Relaxed structures from a DFT study of AlH2F adsorbed on Ru(0001)

They can include metastable forms and reference structures, such as a clean host or a free molecule. Learned potentials proposed many of the starting structures, and made any amorphous part.

A slab (AlFH2Ru64), relaxed in rev-vdW-DF2 with the first 32 atoms held:
68
Lattice="10.8425 0 0 -5.4212 9.3898 0 0 0 22.5" pbc="T T F"
Ru 0 1.565 6
Ru 2.711 1.565 6
Ru 5.421 1.565 6
Ru 8.132 1.565 6
Ru -1.355 3.912 6
Ru 1.355 3.912 6
Ru 4.066 3.912 6
Ru 6.777 3.912 6
Ru -2.711 6.26 6
Ru 0 6.26 6
Ru 2.711 6.26 6
Ru 5.421 6.26 6
Ru -4.066 8.607 6
Ru -1.355 8.607 6
Ru 1.355 8.607 6
Ru 4.066 8.607 6
Ru 1.355 0.783 8.138
Ru 4.066 0.783 8.138
Ru 6.777 0.783 8.138
Ru 9.487 0.783 8.138
Ru 0 3.13 8.138
Ru 2.711 3.13 8.138
Ru 5.421 3.13 8.138
Ru 8.132 3.13 8.138
Ru -1.355 5.477 8.138
Ru 1.355 5.477 8.138
Ru 4.066 5.477 8.138
Ru 6.777 5.477 8.138
Ru -2.711 7.825 8.138
Ru 0 7.825 8.138
Ru 2.711 7.825 8.138
Ru 5.421 7.825 8.138
Ru 0.011 1.563 10.285
Ru 2.718 1.557 10.266
Ru 5.424 1.558 10.276
Ru 8.138 1.556 10.277
Ru -1.353 3.898 10.262
Ru 1.36 3.911 10.265
Ru 4.073 3.909 10.268
Ru 6.792 3.906 10.255
Ru -2.718 6.25 10.255
Ru 0.01 6.262 10.26
Ru 2.713 6.253 10.278
Ru 5.431 6.262 10.255
Ru -4.071 8.607 10.261
Ru -1.342 8.601 10.26
Ru 1.365 8.605 10.28
Ru 4.069 8.603 10.278
Ru 1.349 0.797 12.331
Ru 4.084 0.793 12.332
Ru 6.774 0.782 12.332
Ru 9.495 0.781 12.333
Ru 0.013 3.112 12.329
Ru 2.71 3.127 12.329
Ru 5.432 3.139 12.33
Ru 8.127 3.114 12.333
Ru 6.712 5.433 12.35
Ru 1.375 5.479 12.331
Ru 4.083 5.479 12.331
Ru 0.04 7.845 12.328
Ru 2.712 7.814 12.333
Ru 5.411 7.821 12.333
Ru -1.301 5.445 12.386
Ru -2.708 7.884 12.388
H -0.979 5.439 14.038
H -2.558 8.16 14.042
Al -2.704 6.257 14.31
F -2.851 6.172 15.96

A slab (AlFH2Ru64), relaxed in rev-vdW-DF2 with the first 32 atoms held:
68
Lattice="10.8425 0 0 -5.4212 9.3898 0 0 0 22.5" pbc="T T F"
Ru 0 1.565 6
Ru 2.711 1.565 6
Ru 5.421 1.565 6
Ru 8.132 1.565 6
Ru -1.355 3.912 6
Ru 1.355 3.912 6
Ru 4.066 3.912 6
Ru 6.777 3.912 6
Ru -2.711 6.26 6
Ru 0 6.26 6
Ru 2.711 6.26 6
Ru 5.421 6.26 6
Ru -4.066 8.607 6
Ru -1.355 8.607 6
Ru 1.355 8.607 6
Ru 4.066 8.607 6
Ru 1.355 0.783 8.138
Ru 4.066 0.783 8.138
Ru 6.777 0.783 8.138
Ru 9.487 0.783 8.138
Ru 0 3.13 8.138
Ru 2.711 3.13 8.138
Ru 5.421 3.13 8.138
Ru 8.132 3.13 8.138
Ru -1.355 5.477 8.138
Ru 1.355 5.477 8.138
Ru 4.066 5.477 8.138
Ru 6.777 5.477 8.138
Ru -2.711 7.825 8.138
Ru 0 7.825 8.138
Ru 2.711 7.825 8.138
Ru 5.421 7.825 8.138
Ru -1.349 3.905 10.247
Ru 0.011 1.562 10.28
Ru 2.72 1.56 10.275
Ru 5.425 1.559 10.274
Ru 8.138 1.563 10.278
Ru 1.362 3.914 10.275
Ru 4.072 3.913 10.269
Ru 6.784 3.915 10.274
Ru -2.702 6.248 10.253
Ru 0.005 6.249 10.253
Ru 2.716 6.26 10.268
Ru 5.43 6.258 10.267
Ru -4.067 8.612 10.255
Ru -1.35 8.612 10.258
Ru 1.369 8.61 10.255
Ru 4.072 8.602 10.284
Ru 1.347 0.801 12.331
Ru 4.071 0.829 12.333
Ru 6.794 0.804 12.331
Ru 9.493 0.782 12.332
Ru 0.005 3.144 12.329
Ru 2.712 3.134 12.331
Ru 5.423 3.133 12.329
Ru 8.133 3.141 12.33
Ru -1.352 5.437 12.337
Ru 1.365 5.466 12.335
Ru 4.068 5.485 12.332
Ru 6.774 5.467 12.336
Ru 2.732 7.82 12.328
Ru 5.404 7.82 12.329
Ru -2.747 7.85 12.387
Ru 0.043 7.851 12.387
H -2.916 8.131 14.041
H 0.209 8.128 14.042
Al -1.354 7.048 14.333
F -1.353 6.884 15.983
